Relaxed structures from a DFT study of tetramethylethylenediamine adsorbed on bare Cu(111)

They can include metastable forms and reference structures, such as a clean host or a free molecule. Learned potentials proposed many of the starting structures, and made any amorphous part.

A slab (C6Cu108H16N2), relaxed in r2SCAN+rVV10 with the first 54 atoms held:
132
Lattice="13.0813 0 0 -6.5407 11.3288 0 0 0 30" pbc="T T F"
Cu 2.907 0 5
Cu 7.267 0 5
Cu 11.628 0 5
Cu 0.727 1.259 5
Cu 5.087 1.259 5
Cu 9.448 1.259 5
Cu -1.454 2.518 5
Cu 2.907 2.518 5
Cu 7.267 2.518 5
Cu 0.727 3.776 5
Cu 5.087 3.776 5
Cu 9.448 3.776 5
Cu -1.454 5.035 5
Cu 2.907 5.035 5
Cu 7.267 5.035 5
Cu -3.634 6.294 5
Cu 0.727 6.294 5
Cu 5.087 6.294 5
Cu -1.454 7.553 5
Cu 2.907 7.553 5
Cu 7.267 7.553 5
Cu -3.634 8.811 5
Cu 0.727 8.811 5
Cu 5.087 8.811 5
Cu -5.814 10.07 5
Cu -1.454 10.07 5
Cu 2.907 10.07 5
Cu 1.454 0 7.056
Cu 5.814 0 7.056
Cu 10.174 0 7.056
Cu -0.727 1.259 7.056
Cu 3.634 1.259 7.056
Cu 7.994 1.259 7.056
Cu 1.454 2.518 7.056
Cu 5.814 2.518 7.056
Cu 10.174 2.518 7.056
Cu -0.727 3.776 7.056
Cu 3.634 3.776 7.056
Cu 7.994 3.776 7.056
Cu -2.907 5.035 7.056
Cu 1.454 5.035 7.056
Cu 5.814 5.035 7.056
Cu -0.727 6.294 7.056
Cu 3.634 6.294 7.056
Cu 7.994 6.294 7.056
Cu -2.907 7.553 7.056
Cu 1.454 7.553 7.056
Cu 5.814 7.553 7.056
Cu -5.087 8.811 7.056
Cu -0.727 8.811 7.056
Cu 3.634 8.811 7.056
Cu -2.907 10.07 7.056
Cu 1.454 10.07 7.056
Cu 5.814 10.07 7.056
Cu 2.172 1.239 9.086
Cu 6.543 1.231 9.118
Cu 10.902 1.243 9.086
Cu -0.004 2.502 9.095
Cu 4.364 2.525 9.12
Cu 8.722 2.511 9.076
Cu 2.171 3.767 9.088
Cu 6.511 3.77 9.119
Cu 10.901 3.764 9.096
Cu -0.008 5.027 9.097
Cu 4.364 5.005 9.139
Cu 8.714 5.022 9.092
Cu -2.189 6.278 9.1
Cu 2.172 6.284 9.092
Cu 6.531 6.285 9.095
Cu -0.01 7.543 9.095
Cu 4.351 7.538 9.096
Cu 8.712 7.536 9.1
Cu -2.188 8.792 9.092
Cu 2.169 8.796 9.094
Cu 6.53 8.796 9.1
Cu -4.372 10.047 9.096
Cu 0.001 10.077 9.143
Cu 4.351 10.056 9.093
Cu -2.195 11.306 9.079
Cu 2.15 11.316 9.133
Cu 6.538 11.311 9.095
Cu 0.708 1.233 11.137
Cu 5.045 1.207 11.068
Cu 9.467 1.256 11.094
Cu 2.862 2.489 11.093
Cu 7.291 2.522 11.068
Cu 11.626 2.501 11.138
Cu 0.707 3.76 11.13
Cu 9.451 3.769 11.132
Cu -1.462 5.018 11.143
Cu 2.885 5.023 11.114
Cu 7.273 5.04 11.123
Cu 0.713 6.276 11.141
Cu 5.079 6.284 11.135
Cu 9.442 6.278 11.144
Cu -1.465 7.53 11.139
Cu 2.896 7.53 11.141
Cu 7.256 7.537 11.142
Cu -3.651 8.785 11.143
Cu 0.718 8.781 11.133
Cu 5.076 8.791 11.143
Cu -1.489 10.03 11.124
Cu 2.901 10.035 11.114
Cu 7.253 10.046 11.142
Cu -3.66 11.299 11.13
Cu 5.08 11.305 11.126
Cu 7.238 0 11.345
Cu 5.095 3.734 11.34
H 4.888 1.362 13.263
H 7.445 2.365 13.27
N 7.257 0.317 13.594
H 9.303 0.841 13.571
H 3.029 2.885 13.569
N 5.074 3.409 13.595
H 3.355 4.624 13.694
H 2.436 10.43 13.691
H 6.957 4.319 13.94
H -1.166 10.735 13.936
C 8.648 0.089 14.021
C 6.91 1.709 13.973
C 5.42 2.017 13.971
C 3.683 3.636 14.021
H 5.566 5.394 14.025
H 0.224 9.66 14.021
C 5.924 4.396 14.279
C -0.134 10.658 14.276
H 5.004 1.805 14.968
H 7.323 1.917 14.972
H 8.73 0.154 15.116
H 3.599 3.567 15.116
H 5.881 4.265 15.37
H -0.091 10.787 15.367

A slab (C6Cu108H16N2), relaxed in r2SCAN+rVV10 with the first 54 atoms held:
132
Lattice="13.0813 0 0 -6.5407 11.3288 0 0 0 30" pbc="T T F"
Cu 2.907 0 5
Cu 7.267 0 5
Cu 11.628 0 5
Cu 0.727 1.259 5
Cu 5.087 1.259 5
Cu 9.448 1.259 5
Cu -1.454 2.518 5
Cu 2.907 2.518 5
Cu 7.267 2.518 5
Cu 0.727 3.776 5
Cu 5.087 3.776 5
Cu 9.448 3.776 5
Cu -1.454 5.035 5
Cu 2.907 5.035 5
Cu 7.267 5.035 5
Cu -3.634 6.294 5
Cu 0.727 6.294 5
Cu 5.087 6.294 5
Cu -1.454 7.553 5
Cu 2.907 7.553 5
Cu 7.267 7.553 5
Cu -3.634 8.811 5
Cu 0.727 8.811 5
Cu 5.087 8.811 5
Cu -5.814 10.07 5
Cu -1.454 10.07 5
Cu 2.907 10.07 5
Cu 1.454 0 7.056
Cu 5.814 0 7.056
Cu 10.174 0 7.056
Cu -0.727 1.259 7.056
Cu 3.634 1.259 7.056
Cu 7.994 1.259 7.056
Cu 1.454 2.518 7.056
Cu 5.814 2.518 7.056
Cu 10.174 2.518 7.056
Cu -0.727 3.776 7.056
Cu 3.634 3.776 7.056
Cu 7.994 3.776 7.056
Cu -2.907 5.035 7.056
Cu 1.454 5.035 7.056
Cu 5.814 5.035 7.056
Cu -0.727 6.294 7.056
Cu 3.634 6.294 7.056
Cu 7.994 6.294 7.056
Cu -2.907 7.553 7.056
Cu 1.454 7.553 7.056
Cu 5.814 7.553 7.056
Cu -5.087 8.811 7.056
Cu -0.727 8.811 7.056
Cu 3.634 8.811 7.056
Cu -2.907 10.07 7.056
Cu 1.454 10.07 7.056
Cu 5.814 10.07 7.056
Cu 8.726 0.008 9.142
Cu 2.176 1.245 9.1
Cu 6.532 1.244 9.09
Cu 10.872 1.247 9.142
Cu -0.006 2.502 9.096
Cu 4.354 2.505 9.097
Cu 8.725 2.487 9.137
Cu 2.173 3.762 9.099
Cu 6.533 3.766 9.09
Cu 10.895 3.769 9.088
Cu -0.008 5.022 9.098
Cu 4.351 5.021 9.099
Cu 8.71 5.024 9.091
Cu -2.189 6.281 9.099
Cu 2.171 6.278 9.099
Cu 6.528 6.283 9.095
Cu -0.009 7.535 9.098
Cu 4.347 7.534 9.094
Cu 8.713 7.539 9.098
Cu -2.186 8.797 9.098
Cu 2.168 8.795 9.089
Cu 6.533 8.799 9.099
Cu -4.366 10.057 9.099
Cu -0.004 10.053 9.091
Cu 4.353 10.055 9.093
Cu -2.184 11.314 9.096
Cu 6.533 11.317 9.098
Cu 0.722 1.244 11.134
Cu 5.07 1.239 11.139
Cu -1.452 2.525 11.115
Cu 2.9 2.501 11.137
Cu 7.23 2.503 11.106
Cu 0.722 3.765 11.139
Cu 5.071 3.76 11.14
Cu 9.445 3.783 11.11
Cu -1.46 5.024 11.143
Cu 2.895 5.016 11.14
Cu 7.253 5.019 11.126
Cu 0.716 6.275 11.143
Cu 5.074 6.27 11.141
Cu 9.436 6.28 11.14
Cu -1.463 7.532 11.141
Cu 2.893 7.525 11.141
Cu 7.257 7.525 11.136
Cu -3.64 8.787 11.138
Cu 0.713 8.786 11.133
Cu 5.074 8.771 11.123
Cu -1.467 10.046 11.139
Cu 2.89 10.024 11.11
Cu 7.268 10.038 11.133
Cu -3.638 11.307 11.133
Cu 0.692 11.304 11.114
Cu 5.085 11.294 11.113
Cu 9.436 1.241 11.381
H 5.096 11.18 13.023
H 0.755 1.117 13.389
N 9.355 1.301 13.649
H 7.71 2.621 13.571
H 7.13 9.874 13.6
H 9.295 3.41 13.691
H 7.508 0.317 13.766
H 2.354 10.562 13.786
H 11.234 2.147 13.873
C 8.698 2.562 14.035
C 11.467 0.02 14.132
C 8.523 0.192 14.147
C 10.683 1.304 14.302
C 0.53 1.096 14.483
H 4.35 10.483 14.465
C 6.844 10.052 14.661
N 12.728 0.005 14.823
H 0.103 2.061 14.752
H 1.479 0.975 15.006
H 6.177 9.244 14.964
H 8.585 2.619 15.127
H 8.496 0.189 15.247
H -5.33 10.018 15.263
H 10.554 1.494 15.379

A slab (C6Cu108H16N2), relaxed in r2SCAN+rVV10 with the first 54 atoms held:
132
Lattice="13.0813 0 0 -6.5407 11.3288 0 0 0 30" pbc="T T F"
Cu 2.907 0 5
Cu 7.267 0 5
Cu 11.628 0 5
Cu 0.727 1.259 5
Cu 5.087 1.259 5
Cu 9.448 1.259 5
Cu -1.454 2.518 5
Cu 2.907 2.518 5
Cu 7.267 2.518 5
Cu 0.727 3.776 5
Cu 5.087 3.776 5
Cu 9.448 3.776 5
Cu -1.454 5.035 5
Cu 2.907 5.035 5
Cu 7.267 5.035 5
Cu -3.634 6.294 5
Cu 0.727 6.294 5
Cu 5.087 6.294 5
Cu -1.454 7.553 5
Cu 2.907 7.553 5
Cu 7.267 7.553 5
Cu -3.634 8.811 5
Cu 0.727 8.811 5
Cu 5.087 8.811 5
Cu -5.814 10.07 5
Cu -1.454 10.07 5
Cu 2.907 10.07 5
Cu 1.454 0 7.056
Cu 5.814 0 7.056
Cu 10.174 0 7.056
Cu -0.727 1.259 7.056
Cu 3.634 1.259 7.056
Cu 7.994 1.259 7.056
Cu 1.454 2.518 7.056
Cu 5.814 2.518 7.056
Cu 10.174 2.518 7.056
Cu -0.727 3.776 7.056
Cu 3.634 3.776 7.056
Cu 7.994 3.776 7.056
Cu -2.907 5.035 7.056
Cu 1.454 5.035 7.056
Cu 5.814 5.035 7.056
Cu -0.727 6.294 7.056
Cu 3.634 6.294 7.056
Cu 7.994 6.294 7.056
Cu -2.907 7.553 7.056
Cu 1.454 7.553 7.056
Cu 5.814 7.553 7.056
Cu -5.087 8.811 7.056
Cu -0.727 8.811 7.056
Cu 3.634 8.811 7.056
Cu -2.907 10.07 7.056
Cu 1.454 10.07 7.056
Cu 5.814 10.07 7.056
Cu 2.171 1.246 9.095
Cu 6.532 1.249 9.105
Cu 10.896 1.245 9.099
Cu -0.009 2.504 9.1
Cu 4.352 2.506 9.099
Cu 8.715 2.504 9.101
Cu 2.169 3.767 9.095
Cu 6.534 3.763 9.101
Cu 10.892 3.761 9.098
Cu -0.012 5.019 9.096
Cu 4.351 5.027 9.096
Cu 8.713 5.02 9.099
Cu -2.19 6.278 9.1
Cu 2.171 6.283 9.096
Cu 6.534 6.28 9.099
Cu -0.011 7.54 9.102
Cu 4.357 7.54 9.095
Cu 8.713 7.536 9.1
Cu -2.189 8.796 9.103
Cu 2.171 8.799 9.102
Cu 6.535 8.797 9.1
Cu -4.369 10.053 9.096
Cu -0.009 10.057 9.111
Cu 4.357 10.057 9.096
Cu -2.186 11.317 9.106
Cu 2.173 11.318 9.101
Cu 6.534 11.315 9.1
Cu 0.712 1.24 11.139
Cu 5.075 1.246 11.138
Cu 9.442 1.243 11.142
Cu 2.881 2.504 11.121
Cu 7.265 2.508 11.143
Cu 11.616 2.498 11.141
Cu 0.711 3.756 11.141
Cu 5.076 3.771 11.125
Cu 9.439 3.759 11.143
Cu -1.467 5.012 11.138
Cu 2.895 5.015 11.137
Cu 7.258 5.019 11.142
Cu 0.716 6.261 11.124
Cu 5.079 6.276 11.142
Cu 9.433 6.272 11.141
Cu -1.475 7.525 11.142
Cu 2.907 7.527 11.124
Cu 7.255 7.532 11.141
Cu -3.654 8.789 11.139
Cu 0.716 8.787 11.139
Cu 5.078 8.791 11.138
Cu -1.473 10.045 11.144
Cu 7.253 10.049 11.14
Cu 2.906 10.055 11.129
Cu -3.658 11.307 11.126
Cu 0.723 11.317 11.143
Cu 5.078 11.31 11.14
H 5.024 1.636 13.112
H 0.739 8.418 13.121
H 7.093 0.044 13.624
H -1.352 9.992 13.573
H -1.531 7.56 13.834
H 7.257 2.468 13.915
H 4.028 0.684 14.246
C 4.768 1.482 14.202
C 0.949 8.548 14.225
H 1.687 9.343 14.316
H 4.314 2.415 14.537
H 1.386 7.606 14.559
C -0.894 10.079 14.592
C 0.053 11.271 14.62
C 6.88 2.289 14.943
C -1.19 7.729 14.877
N 5.939 1.187 14.972
N -0.253 8.831 14.951
H -0.716 6.812 15.229
H 6.395 3.202 15.29
H -1.714 10.245 15.296
H 0.843 11.096 15.356
H -2.067 7.94 15.49
H 7.734 2.069 15.584

The free adsorbate (C6H16N2), relaxed in r2SCAN+rVV10:
24
C6H16N2
C 2.375 -1.871 -0.597
N 0.958 -1.606 -0.432
C 0.419 -2.421 0.642
C 0.739 -0.185 -0.195
C -0.739 0.186 -0.197
N -0.957 1.607 -0.431
C -0.419 2.421 0.645
C -2.374 1.871 -0.597
H 2.528 -2.928 -0.819
H 2.765 -1.284 -1.429
H 2.961 -1.621 0.306
H -0.661 -2.303 0.708
H 0.634 -3.471 0.441
H 0.856 -2.162 1.625
H 1.224 0.37 -1.003
H 1.217 0.126 0.754
H -1.221 -0.368 -1.008
H -1.221 -0.129 0.749
H -0.634 3.471 0.445
H -0.857 2.16 1.627
H 0.661 2.304 0.711
H -2.764 1.285 -1.432
H -2.527 2.929 -0.817
H -2.962 1.618 0.306

A slab (C6Cu108H16N2), relaxed in rev-vdW-DF2 with the first 54 atoms held:
132
Lattice="13.2553 0 0 -6.6277 11.4794 0 0 0 30.399" pbc="T T F"
Cu 2.946 0 5.066
Cu 7.364 0 5.066
Cu 11.783 0 5.066
Cu 0.737 1.276 5.066
Cu 5.155 1.276 5.066
Cu 9.574 1.276 5.066
Cu -1.473 2.551 5.066
Cu 2.946 2.551 5.066
Cu 7.364 2.551 5.066
Cu 0.737 3.826 5.066
Cu 5.155 3.826 5.066
Cu 9.574 3.826 5.066
Cu -1.473 5.102 5.066
Cu 2.946 5.102 5.066
Cu 7.364 5.102 5.066
Cu -3.682 6.378 5.066
Cu 0.737 6.378 5.066
Cu 5.155 6.378 5.066
Cu -1.473 7.654 5.066
Cu 2.946 7.654 5.066
Cu 7.364 7.654 5.066
Cu -3.682 8.928 5.066
Cu 0.737 8.928 5.066
Cu 5.155 8.928 5.066
Cu -5.891 10.204 5.066
Cu -1.473 10.204 5.066
Cu 2.946 10.204 5.066
Cu 1.473 0 7.15
Cu 5.891 0 7.15
Cu 10.309 0 7.15
Cu -0.737 1.276 7.15
Cu 3.682 1.276 7.15
Cu 8.1 1.276 7.15
Cu 1.473 2.551 7.15
Cu 5.891 2.551 7.15
Cu 10.309 2.551 7.15
Cu -0.737 3.826 7.15
Cu 3.682 3.826 7.15
Cu 8.1 3.826 7.15
Cu -2.946 5.102 7.15
Cu 1.473 5.102 7.15
Cu 5.891 5.102 7.15
Cu -0.737 6.378 7.15
Cu 3.682 6.378 7.15
Cu 8.1 6.378 7.15
Cu -2.946 7.654 7.15
Cu 1.473 7.654 7.15
Cu 5.891 7.654 7.15
Cu -5.155 8.928 7.15
Cu -0.737 8.928 7.15
Cu 3.682 8.928 7.15
Cu -2.946 10.204 7.15
Cu 1.473 10.204 7.15
Cu 5.891 10.204 7.15
Cu 6.627 1.243 9.235
Cu 2.199 1.251 9.204
Cu 11.045 1.256 9.205
Cu -0.007 2.532 9.216
Cu 8.836 2.54 9.194
Cu 4.42 2.555 9.239
Cu 2.197 3.813 9.206
Cu 6.595 3.817 9.236
Cu 11.043 3.811 9.216
Cu -0.01 5.089 9.217
Cu 8.828 5.085 9.212
Cu -2.22 6.359 9.22
Cu 2.199 6.364 9.211
Cu 6.616 6.364 9.214
Cu -0.012 7.64 9.215
Cu 4.406 7.634 9.216
Cu 8.826 7.633 9.219
Cu -2.219 8.905 9.212
Cu 2.195 8.909 9.213
Cu 6.614 8.909 9.219
Cu -4.433 10.178 9.216
Cu 4.406 10.186 9.212
Cu -2.227 11.452 9.197
Cu 6.621 11.458 9.216
Cu 4.42 5.068 9.257
Cu -0.001 10.207 9.263
Cu 2.176 11.463 9.25
Cu 5.111 1.217 11.213
Cu 9.586 1.266 11.241
Cu 2.901 2.515 11.24
Cu 7.382 2.549 11.211
Cu 0.714 1.243 11.288
Cu 11.776 2.527 11.289
Cu 0.716 3.803 11.28
Cu 9.571 3.811 11.282
Cu -1.485 5.078 11.292
Cu 2.922 5.082 11.262
Cu 7.364 5.098 11.271
Cu 0.72 6.353 11.291
Cu 5.142 6.357 11.285
Cu 9.564 6.354 11.293
Cu -1.487 7.625 11.289
Cu 2.93 7.624 11.291
Cu 7.348 7.63 11.291
Cu -3.703 8.896 11.292
Cu 0.724 8.895 11.285
Cu 5.138 8.901 11.293
Cu -1.51 10.159 11.273
Cu 2.933 10.165 11.262
Cu 7.345 10.174 11.292
Cu -3.711 11.444 11.281
Cu 5.142 11.449 11.277
Cu 5.16 3.774 11.499
Cu 0.702 11.477 11.505
H 4.976 1.387 13.457
H 7.531 2.391 13.464
N 7.351 0.34 13.823
H 9.404 0.865 13.773
H 3.095 2.904 13.777
N 5.146 3.437 13.821
H 3.417 4.654 13.921
H 2.447 10.595 13.92
C 8.747 0.115 14.241
C 6.999 1.738 14.185
C 5.502 2.04 14.181
C 3.75 3.657 14.242
H 7.037 4.359 14.151
H 5.632 5.436 14.247
H 0.227 9.822 14.244
H -1.171 10.91 14.165
C 5.998 4.432 14.499
C -0.13 10.829 14.503
H 5.081 1.81 15.182
H 7.416 1.965 15.188
H 8.842 0.195 15.344
H 3.659 3.578 15.345
H 5.964 4.303 15.6
H -0.087 10.953 15.604

A slab (C6Cu108H16N2), relaxed in vdW-DF2 with the first 54 atoms held:
132
Lattice="13.7917 0 0 -6.8958 11.9439 0 0 0 31.629" pbc="T T F"
Cu 3.065 0 5.271
Cu 7.662 0 5.271
Cu 12.259 0 5.271
Cu 0.766 1.327 5.271
Cu 5.363 1.327 5.271
Cu 9.961 1.327 5.271
Cu -1.533 2.655 5.271
Cu 3.065 2.655 5.271
Cu 7.662 2.655 5.271
Cu 0.767 3.981 5.271
Cu 5.363 3.981 5.271
Cu 9.961 3.981 5.271
Cu -1.533 5.308 5.271
Cu 3.065 5.308 5.271
Cu 7.662 5.308 5.271
Cu -3.831 6.636 5.271
Cu 0.766 6.636 5.271
Cu 5.363 6.636 5.271
Cu -1.533 7.963 5.271
Cu 3.065 7.963 5.271
Cu 7.662 7.963 5.271
Cu -3.831 9.289 5.271
Cu 0.767 9.289 5.271
Cu 5.363 9.289 5.271
Cu -6.13 10.617 5.271
Cu -1.533 10.617 5.271
Cu 3.065 10.617 5.271
Cu 1.533 0 7.439
Cu 6.13 0 7.439
Cu 10.726 0 7.439
Cu -0.766 1.327 7.439
Cu 3.831 1.327 7.439
Cu 8.428 1.327 7.439
Cu 1.533 2.655 7.439
Cu 6.13 2.655 7.439
Cu 10.726 2.655 7.439
Cu -0.766 3.981 7.439
Cu 3.831 3.981 7.439
Cu 8.428 3.981 7.439
Cu -3.065 5.308 7.439
Cu 1.533 5.308 7.439
Cu 6.13 5.308 7.439
Cu -0.767 6.636 7.439
Cu 3.831 6.636 7.439
Cu 8.428 6.636 7.439
Cu -3.065 7.963 7.439
Cu 1.533 7.963 7.439
Cu 6.13 7.963 7.439
Cu -5.363 9.289 7.439
Cu -0.767 9.289 7.439
Cu 3.831 9.289 7.439
Cu -3.065 10.617 7.439
Cu 1.533 10.617 7.439
Cu 6.13 10.617 7.439
Cu 2.281 1.293 9.574
Cu 6.888 1.285 9.6
Cu 11.485 1.296 9.576
Cu -0.013 2.626 9.586
Cu 4.592 2.649 9.605
Cu 9.188 2.633 9.563
Cu 2.281 3.958 9.577
Cu 6.859 3.962 9.602
Cu 11.484 3.955 9.587
Cu -0.015 5.285 9.587
Cu 4.592 5.266 9.623
Cu 9.179 5.282 9.583
Cu -2.315 6.607 9.591
Cu 2.283 6.612 9.583
Cu 6.877 6.612 9.586
Cu -0.018 7.939 9.587
Cu 4.579 7.932 9.588
Cu 9.176 7.932 9.59
Cu -2.315 9.256 9.583
Cu 2.278 9.26 9.585
Cu 6.875 9.26 9.59
Cu -4.618 10.581 9.587
Cu -0.009 10.606 9.629
Cu 4.578 10.589 9.583
Cu -2.323 11.905 9.566
Cu 2.26 11.915 9.616
Cu 6.882 11.913 9.587
Cu 0.735 1.281 11.749
Cu 5.309 1.258 11.669
Cu 9.96 1.299 11.7
Cu 3.015 2.605 11.699
Cu 7.67 2.635 11.669
Cu 12.243 2.615 11.749
Cu 0.739 3.943 11.743
Cu 9.949 3.949 11.743
Cu 3.037 5.272 11.726
Cu 7.652 5.287 11.736
Cu -1.578 10.558 11.738
Cu 3.038 10.566 11.726
Cu -3.869 11.894 11.742
Cu 5.339 11.899 11.741
Cu -1.553 5.269 11.753
Cu 0.743 6.596 11.751
Cu 5.341 6.596 11.752
Cu 9.942 6.597 11.754
Cu -1.555 7.92 11.752
Cu 3.04 7.92 11.754
Cu 7.635 7.923 11.754
Cu -3.862 9.243 11.754
Cu 0.743 9.246 11.752
Cu 5.335 9.247 11.752
Cu 7.633 10.572 11.753
Cu 5.366 3.917 11.929
Cu 0.714 11.923 11.934
H 5.221 1.47 14.203
H 7.751 2.434 14.202
H 9.65 0.901 14.458
H 3.322 3.004 14.457
N 7.597 0.388 14.599
N 5.376 3.516 14.6
H 3.644 4.736 14.639
H 2.433 11.112 14.64
C 7.242 1.803 14.938
C 5.73 2.101 14.939
C 9.021 0.164 14.961
C 3.951 3.74 14.96
H 7.257 4.44 14.98
H 5.863 5.517 15.031
H 0.214 10.331 15.03
H -1.18 11.407 14.978
C 6.218 4.521 15.298
C -0.142 11.326 15.296
H 5.314 1.847 15.928
H 7.659 2.057 15.927
H 9.174 0.254 16.048
H 3.797 3.65 16.048
H 6.165 4.409 16.393
H -0.09 11.439 16.391

The free adsorbate (C6H16N2), relaxed in rev-vdW-DF2:
24
C6H16N2
C 2.893 0.924 -0.582
N 1.895 -0.096 -0.298
C 2.257 -0.844 0.898
C 0.567 0.502 -0.195
C -0.548 -0.543 -0.132
N -1.847 -0.005 -0.527
C -2.332 1.004 0.404
C -2.82 -1.077 -0.67
H 3.877 0.453 -0.711
H 2.634 1.449 -1.512
H 2.977 1.681 0.232
H 1.564 -1.68 1.058
H 3.267 -1.259 0.777
H 2.251 -0.208 1.815
H 0.401 1.113 -1.097
H 0.515 1.188 0.685
H -0.288 -1.35 -0.836
H -0.607 -0.996 0.887
H -3.316 1.363 0.072
H -2.441 0.607 1.441
H -1.651 1.863 0.436
H -2.464 -1.807 -1.41
H -3.776 -0.665 -1.021
H -3.008 -1.617 0.287

The free adsorbate (C6H16N2), relaxed in vdW-DF2:
24
C6H16N2
C 2.936 0.894 -0.63
N 1.92 -0.114 -0.28
C 2.284 -0.796 0.975
C 0.575 0.502 -0.217
C -0.554 -0.547 -0.154
N -1.873 0.016 -0.517
C -2.37 0.975 0.487
C -2.856 -1.061 -0.728
H 3.91 0.412 -0.722
H 2.684 1.352 -1.587
H 3.019 1.696 0.128
H 1.586 -1.606 1.184
H 3.282 -1.226 0.874
H 2.288 -0.108 1.842
H 0.434 1.088 -1.129
H 0.508 1.199 0.64
H -0.317 -1.333 -0.875
H -0.595 -1.016 0.847
H -3.343 1.353 0.172
H -2.483 0.516 1.487
H -1.69 1.822 0.574
H -2.502 -1.732 -1.512
H -3.806 -0.629 -1.045
H -3.036 -1.658 0.186
